Relaxed structures: P63/mmc YCuO2(11-20) on Pbcm CaNb2O4(100)

1 cell of YCuO2(11-20) on 1 of CaNb2O4(100), with [1-100] along [001]; the film is strained by +4.7% and −4.3% in the plane and −0.6% along its normal. The learned potential PET-MAD placed the film on the substrate, for up to three pairs of terminations. DFT then relaxed up to 6 Å on each side of the interface, with the rest of the substrate held and the rest of the film rigid, and the same atoms of each slab alone.

The interface (20 Ca, 22 Cu, 40 Nb, 124 O and 22 Y atoms), relaxed in r2SCAN+rVV10:
228
Lattice="5.8308 0 0 0 11.8797 0 0 0 60.48" pbc="T T F"
Nb 0 8.914 7.746
Nb 2.915 8.914 7.745
O 1.459 7.575 8.411
O 4.374 7.622 8.386
O 1.456 10.199 8.391
O 4.371 10.25 8.411
Ca 4.371 0.111 10.065
Ca 1.457 5.83 10.06
Nb 1.457 8.943 10.129
Nb 4.372 8.878 10.129
O 0.023 7.585 10.95
O 0.011 1.627 10.967
O 2.905 1.631 10.966
O 2.923 4.316 10.965
O 5.818 4.312 10.963
O 2.891 7.584 10.951
O 2.938 10.239 10.954
O 5.805 10.239 10.954
Nb 4.373 2.925 11.734
Nb 1.458 3.018 11.734
Ca 4.373 5.969 11.897
Ca 1.456 11.853 11.9
Nb 0 8.91 12.667
Nb 2.915 8.911 12.667
O 1.461 1.709 13.385
O 4.375 1.671 13.398
O 4.374 4.231 13.385
O 1.457 4.267 13.399
O 1.459 7.638 13.499
O 4.373 7.604 13.487
O 1.456 10.216 13.49
O 4.372 10.18 13.503
Nb 0 2.97 14.229
Nb 2.915 2.97 14.229
Ca 4.373 0.043 15
Ca 1.458 5.897 15
Nb 4.373 8.865 15.163
Nb 1.458 8.954 15.163
O 0.027 1.637 15.928
O 2.888 1.637 15.928
O 2.942 4.303 15.928
O 5.804 4.303 15.928
O 0.027 7.576 16.005
O 2.888 7.576 16.005
O 2.942 10.243 16.005
O 5.804 10.243 16.005
Nb 4.373 2.925 16.77
Nb 1.458 3.014 16.77
Ca 4.373 5.983 16.933
Ca 1.458 11.837 16.933
Nb 0 8.91 17.704
Nb 2.915 8.91 17.704
O 1.458 1.704 18.423
O 4.373 4.236 18.423
O 4.373 1.661 18.454
O 1.458 4.279 18.454
O 4.373 7.601 18.528
O 1.458 10.219 18.528
O 1.458 7.644 18.558
O 4.373 10.176 18.558
Nb 0 2.97 19.277
Nb 2.915 2.97 19.277
Ca 4.373 0.043 20.049
Ca 1.458 5.897 20.049
Nb 4.373 8.865 20.211
Nb 1.458 8.954 20.211
O 0.027 1.637 20.976
O 2.888 1.637 20.976
O 2.942 4.303 20.976
O 5.804 4.303 20.976
O 0.027 7.576 21.054
O 2.888 7.576 21.054
O 2.942 10.243 21.054
O 5.804 10.243 21.054
Nb 4.373 2.925 21.819
Nb 1.458 3.014 21.819
Ca 4.373 5.983 21.981
Ca 1.458 11.837 21.981
Nb 0 8.91 22.753
Nb 2.915 8.91 22.753
O 1.458 1.704 23.472
O 4.373 1.661 23.502
O 4.373 4.236 23.472
O 1.458 4.279 23.502
O 1.458 7.644 23.607
O 4.373 7.601 23.576
O 1.458 10.219 23.576
O 4.373 10.176 23.607
Nb 0 2.97 24.326
Nb 2.915 2.97 24.326
Ca 4.373 0.043 25.097
Ca 1.458 5.897 25.097
Nb 4.373 8.865 25.26
Nb 1.458 8.954 25.26
O 0.027 1.637 26.025
O 2.888 1.637 26.025
O 2.942 4.303 26.025
O 5.804 4.303 26.025
O 0.027 7.576 26.102
O 2.888 7.576 26.102
O 2.942 10.243 26.102
O 5.804 10.243 26.102
Nb 4.373 2.925 26.867
Nb 1.458 3.014 26.867
Ca 4.373 5.983 27.03
Ca 1.458 11.837 27.03
Nb 0 8.91 27.801
Nb 2.915 8.91 27.801
O 1.46 1.7 28.511
O 4.375 1.666 28.543
O 4.375 4.24 28.508
O 1.46 4.288 28.542
O 4.374 7.624 28.631
O 1.457 10.193 28.633
O 1.456 7.666 28.667
O 4.375 10.148 28.666
Nb 0.007 2.977 29.358
Nb 2.914 2.977 29.361
Ca 4.389 0.027 30.133
Ca 1.444 5.904 30.148
Nb 1.457 8.94 30.331
Nb 4.372 8.862 30.331
O 0.045 1.638 31.032
O 2.89 1.635 31.034
O 2.931 10.238 31.043
O 2.938 4.31 31.06
O 5.813 4.306 31.06
O 2.9 7.571 31.066
O 5.828 7.569 31.084
O 5.829 10.24 31.058
Nb 4.387 2.93 31.852
Nb 1.456 2.995 31.939
Ca 1.491 11.802 31.865
Ca 4.328 6.038 32.023
O 4.381 1.673 33.451
O 4.378 4.234 33.459
O 1.46 1.534 33.585
O 1.467 4.281 33.658
Nb 3.008 2.914 34.328
Nb 5.751 2.924 34.418
O 3.058 7.019 35.545
Y 1.334 5.682 35.58
O 2.955 10.679 35.622
Y 1.294 0.191 35.653
Cu 2.989 8.851 35.653
O 5.197 1.331 35.899
O 5.249 4.52 35.895
Cu 1.998 2.917 36.646
Cu 4.575 2.932 36.788
Y 4.172 6.053 37.212
O 0.373 6.994 37.188
Cu 0.429 8.855 37.206
O 0.33 10.716 37.202
Y 4.138 11.665 37.226
O 2.27 4.799 37.33
O 2.242 1.037 37.395
O 5.116 4.75 39.045
Y 1.252 5.864 39.026
Cu 3.185 8.834 39.048
Y 1.238 11.795 39.045
O 5.108 1.046 39.064
Cu 5.101 2.898 39.141
O 3.217 6.997 39.051
O 3.211 10.671 39.053
O 2.194 1.042 40.783
Cu 2.197 2.888 40.782
O 2.193 4.734 40.783
Y 4.156 5.857 40.783
O 0.285 6.981 40.782
Cu 0.283 8.828 40.782
O 0.288 10.675 40.783
Y 4.156 11.798 40.783
O 5.11 1.042 42.532
Cu 5.112 2.888 42.532
O 5.108 4.734 42.532
Y 1.24 5.857 42.532
O 3.201 6.981 42.532
Cu 3.199 8.828 42.532
O 3.203 10.675 42.533
Y 1.24 11.798 42.532
O 2.194 1.042 44.282
Cu 2.197 2.888 44.282
O 2.193 4.734 44.282
Y 4.156 5.857 44.282
O 0.285 6.981 44.282
Cu 0.283 8.828 44.281
O 0.288 10.675 44.282
Y 4.156 11.798 44.282
O 5.11 1.042 46.031
Cu 5.112 2.888 46.031
O 5.108 4.734 46.031
Y 1.24 5.857 46.031
O 3.201 6.981 46.031
Cu 3.199 8.828 46.031
O 3.203 10.675 46.032
Y 1.24 11.798 46.031
O 2.194 1.042 47.781
Cu 2.197 2.888 47.781
O 2.193 4.734 47.781
Y 4.156 5.857 47.781
O 0.285 6.981 47.781
Cu 0.283 8.828 47.781
O 0.288 10.675 47.781
Y 4.156 11.798 47.781
O 5.111 1.032 49.519
Cu 5.131 2.889 49.545
O 5.111 4.747 49.519
Y 1.24 5.86 49.498
O 3.2 6.971 49.518
Cu 3.185 8.829 49.545
O 3.201 10.687 49.521
Y 1.24 11.8 49.499
Cu 0.367 8.826 51.249
O 2.166 1.038 51.302
Cu 2.109 2.887 51.251
O 2.167 4.737 51.297
Y 4.154 5.857 51.347
O 0.311 6.977 51.3
O 0.311 10.676 51.297
Y 4.154 11.801 51.348
Cu 5.268 2.887 52.735
Cu 3.048 8.825 52.733
O 5.259 1.077 52.877
O 5.255 4.695 52.874
Y 1.238 5.855 52.9
O 3.052 7.016 52.875
O 3.053 10.633 52.872
Y 1.238 11.791 52.899

The strained slab of P63/mmc YCuO2(11-20) alone (22 Cu, 44 O and 22 Y atoms), relaxed in r2SCAN+rVV10:
88
Lattice="5.8308 0 0 0 11.8797 0 0 0 30.24" pbc="T T F"
O 5.497 1.108 6.536
O 5.487 4.725 6.536
Y 1.468 5.881 6.51
O 3.273 7.048 6.538
O 3.282 10.665 6.539
Y 1.467 11.815 6.51
Cu 5.516 2.917 6.638
Cu 3.256 8.856 6.64
O 2.395 1.065 8.104
Cu 2.324 2.914 8.14
O 2.398 4.763 8.108
Y 4.383 5.888 8.059
O 0.538 7.006 8.106
Cu 0.604 8.854 8.142
O 0.535 10.702 8.11
Y 4.384 11.834 8.059
O 5.341 1.062 9.884
Cu 5.365 2.917 9.853
O 5.339 4.772 9.882
Y 1.468 5.886 9.902
O 3.428 7.001 9.883
Cu 3.406 8.857 9.852
O 3.429 10.712 9.882
Y 1.469 11.824 9.902
O 2.422 1.069 11.621
Cu 2.425 2.915 11.621
O 2.421 4.762 11.621
Y 4.384 5.885 11.621
O 0.513 7.009 11.621
Cu 0.511 8.855 11.621
O 0.515 10.703 11.622
Y 4.384 11.826 11.621
O 5.338 1.069 13.371
Cu 5.34 2.915 13.371
O 5.336 4.762 13.371
Y 1.468 5.885 13.371
O 3.429 7.009 13.371
Cu 3.427 8.855 13.371
O 3.431 10.703 13.371
Y 1.468 11.826 13.371
O 2.422 1.069 15.121
Cu 2.425 2.915 15.12
O 2.421 4.762 15.12
Y 4.384 5.885 15.12
O 0.513 7.009 15.12
Cu 0.511 8.855 15.12
O 0.515 10.703 15.121
Y 4.384 11.826 15.12
O 5.338 1.069 16.87
Cu 5.34 2.915 16.869
O 5.336 4.762 16.87
Y 1.468 5.885 16.87
O 3.429 7.009 16.87
Cu 3.427 8.855 16.869
O 3.431 10.703 16.87
Y 1.468 11.826 16.87
O 2.422 1.069 18.62
Cu 2.425 2.915 18.619
O 2.421 4.762 18.619
Y 4.384 5.885 18.619
O 0.513 7.009 18.619
Cu 0.511 8.855 18.619
O 0.515 10.703 18.62
Y 4.384 11.826 18.62
Y 1.468 5.888 20.337
Y 1.468 11.827 20.337
O 5.339 1.059 20.358
Cu 5.359 2.916 20.384
O 5.338 4.774 20.358
O 3.428 6.998 20.356
Cu 3.413 8.856 20.384
O 3.429 10.714 20.359
O 2.394 1.065 22.14
Cu 2.337 2.914 22.089
O 2.395 4.765 22.136
O 0.539 7.004 22.139
Cu 0.595 8.854 22.087
O 0.539 10.704 22.135
Y 4.382 5.885 22.185
Y 4.382 11.828 22.186
Cu 5.496 2.914 23.574
Cu 3.276 8.853 23.572
O 5.487 1.105 23.715
O 5.483 4.723 23.712
Y 1.466 5.882 23.738
O 3.28 7.044 23.714
O 3.281 10.661 23.71
Y 1.466 11.819 23.738

The interface (20 Ca, 22 Cu, 40 Nb, 124 O and 22 Y atoms), relaxed in r2SCAN+rVV10:
228
Lattice="5.8308 0 0 0 11.8797 0 0 0 57.6" pbc="T T F"
Nb 1.459 8.869 6.541
Nb 4.375 8.962 6.541
O 2.969 7.565 7.213
O 5.784 7.565 7.212
O 0.051 10.262 7.217
O 2.867 10.26 7.218
Ca 4.377 5.954 8.309
Ca 1.462 11.871 8.316
Nb 0 8.913 8.957
Nb 2.916 8.912 8.958
O 1.456 1.699 9.714
O 4.369 4.249 9.714
O 1.453 4.255 9.747
O 4.37 1.692 9.75
O 1.458 7.647 9.775
O 4.374 7.618 9.77
O 1.457 10.205 9.774
O 4.372 10.175 9.782
Nb 2.914 2.973 10.472
Nb 5.829 2.974 10.473
Ca 4.374 0.062 11.262
Ca 1.458 5.883 11.261
Nb 1.457 8.948 11.453
Nb 4.373 8.873 11.453
O 0.023 1.648 12.177
O 2.896 1.648 12.178
O 2.937 4.294 12.179
O 5.81 4.294 12.18
O 0.022 7.573 12.275
O 2.896 7.572 12.276
O 2.937 10.247 12.278
O 5.809 10.247 12.278
Nb 4.373 2.925 13.03
Nb 1.458 3.014 13.03
Ca 4.373 5.983 13.193
Ca 1.458 11.837 13.193
Nb 0 8.91 13.964
Nb 2.915 8.91 13.964
O 1.458 1.704 14.683
O 4.373 1.661 14.714
O 4.373 4.236 14.683
O 1.458 4.279 14.714
O 1.458 7.644 14.818
O 4.373 7.601 14.788
O 1.458 10.219 14.788
O 4.373 10.176 14.818
Nb 0 2.97 15.537
Nb 2.915 2.97 15.537
Ca 4.373 0.043 16.309
Ca 1.458 5.897 16.309
Nb 4.373 8.865 16.471
Nb 1.458 8.954 16.471
O 0.027 1.637 17.236
O 2.888 1.637 17.236
O 2.942 4.303 17.236
O 5.804 4.303 17.236
O 0.027 7.576 17.314
O 2.888 7.576 17.314
O 2.942 10.243 17.314
O 5.804 10.243 17.314
Nb 4.373 2.925 18.079
Nb 1.458 3.014 18.079
Ca 4.373 5.983 18.241
Ca 1.458 11.837 18.241
Nb 0 8.91 19.013
Nb 2.915 8.91 19.013
O 1.458 1.704 19.732
O 4.373 4.236 19.732
O 4.373 1.661 19.762
O 1.458 4.279 19.762
O 4.373 7.601 19.836
O 1.458 10.219 19.836
O 1.458 7.644 19.867
O 4.373 10.176 19.867
Nb 0 2.97 20.586
Nb 2.915 2.97 20.586
Ca 4.373 0.043 21.357
Ca 1.458 5.897 21.357
Nb 4.373 8.865 21.52
Nb 1.458 8.954 21.52
O 0.027 1.637 22.285
O 2.888 1.637 22.285
O 2.942 4.303 22.285
O 5.804 4.303 22.285
O 0.027 7.576 22.362
O 2.888 7.576 22.362
O 2.942 10.243 22.362
O 5.804 10.243 22.362
Nb 4.373 2.925 23.127
Nb 1.458 3.014 23.127
Ca 4.373 5.983 23.29
Ca 1.458 11.837 23.29
Nb 0 8.91 24.061
Nb 2.915 8.91 24.061
O 1.458 1.704 24.78
O 4.373 1.661 24.811
O 4.373 4.236 24.78
O 1.458 4.279 24.811
O 1.458 7.644 24.915
O 4.373 7.601 24.884
O 1.458 10.219 24.884
O 4.373 10.176 24.915
Nb 0 2.97 25.634
Nb 2.915 2.97 25.634
Ca 4.373 0.043 26.406
Ca 1.458 5.897 26.406
Nb 4.373 8.865 26.568
Nb 1.458 8.954 26.568
O 0.018 1.623 27.315
O 2.892 1.631 27.31
O 2.922 4.305 27.314
O 5.791 4.314 27.315
O 0.028 7.601 27.419
O 2.878 7.614 27.438
O 2.966 10.214 27.43
O 5.807 10.224 27.411
Nb 4.364 2.925 28.168
Nb 1.434 3.008 28.157
Ca 4.283 5.982 28.229
Ca 1.539 11.844 28.192
Nb 0.017 8.921 29.133
Nb 2.935 8.928 29.184
O 1.393 1.661 29.808
O 1.403 4.278 29.826
O 4.371 4.276 29.801
O 1.424 10.292 29.836
O 4.376 1.662 29.871
O 4.463 7.55 29.876
O 1.483 7.705 29.918
O 4.407 10.139 29.968
Nb 2.876 2.97 30.649
Nb 5.8 2.986 30.654
Ca 0.247 6.164 30.988
Ca 5.741 11.695 31.015
O 2.835 4.312 32.2
O 2.777 1.729 32.308
O 0.024 1.774 32.329
O 5.758 4.27 32.281
O 0.654 10.75 33.002
Nb 1.409 3.12 33.139
O 0.732 7.096 33.119
Cu 0.704 8.92 33.072
Nb 4.383 2.932 33.334
Y 2.777 6.102 33.433
Y 2.685 11.621 33.404
O 4.261 1.106 34.278
O 4.235 4.645 34.385
O 1.531 4.833 34.545
O 3.768 10.262 34.758
Y 5.697 6.137 35.021
Cu 3.645 8.528 35.091
Y 5.616 11.482 35.091
O 1.823 0.204 35.275
Cu 2.552 2.022 35.308
O 3.544 6.789 35.38
Cu 0.315 3.023 35.546
Y 2.815 4.844 36.586
O 0.731 9.893 36.706
Y 2.767 10.842 36.832
O 4.805 3.816 36.907
O 0.913 6.24 36.942
O 4.626 0.185 37.021
Cu 0.889 8.089 36.999
Cu 4.525 2.01 37.11
O 1.855 0.131 38.536
Cu 1.854 1.977 38.536
O 1.858 3.825 38.537
Y 5.726 4.948 38.536
O 3.765 6.071 38.536
Cu 3.767 7.917 38.536
O 3.763 9.764 38.536
Y 5.726 10.887 38.536
O 4.771 0.131 40.286
Cu 4.769 1.977 40.286
O 4.773 3.825 40.286
Y 2.811 4.948 40.286
O 0.849 6.071 40.286
Cu 0.852 7.917 40.286
O 0.848 9.764 40.286
Y 2.811 10.887 40.286
O 1.855 0.131 42.035
Cu 1.854 1.977 42.035
O 1.858 3.825 42.036
Y 5.726 4.948 42.036
O 3.765 6.071 42.036
Cu 3.767 7.917 42.035
O 3.763 9.764 42.035
Y 5.726 10.887 42.035
O 4.771 0.131 43.785
Cu 4.769 1.977 43.785
O 4.773 3.825 43.785
Y 2.811 4.948 43.785
O 0.849 6.071 43.785
Cu 0.852 7.917 43.785
O 0.848 9.764 43.785
Y 2.811 10.887 43.785
O 1.855 0.131 45.534
Cu 1.854 1.977 45.534
O 1.858 3.825 45.535
Y 5.726 4.948 45.535
O 3.765 6.071 45.535
Cu 3.767 7.917 45.534
O 3.763 9.764 45.534
Y 5.726 10.887 45.534
O 4.77 0.12 47.271
Cu 4.755 1.978 47.299
O 4.771 3.836 47.274
Y 2.81 4.949 47.252
O 0.85 6.061 47.273
Cu 0.871 7.918 47.299
O 0.85 9.776 47.273
Y 2.81 10.889 47.252
Cu 1.937 1.976 49.002
Cu 3.68 7.916 49.004
O 1.881 0.126 49.054
O 1.881 3.826 49.05
Y 5.725 4.95 49.101
O 3.737 6.067 49.055
O 3.737 9.767 49.051
Y 5.724 10.886 49.1
Cu 4.618 1.975 50.487
Cu 1.008 7.916 50.489
O 4.622 0.166 50.629
O 4.623 3.783 50.625
O 0.999 6.106 50.63
O 0.994 9.725 50.627
Y 2.808 4.941 50.653
Y 2.809 10.884 50.653
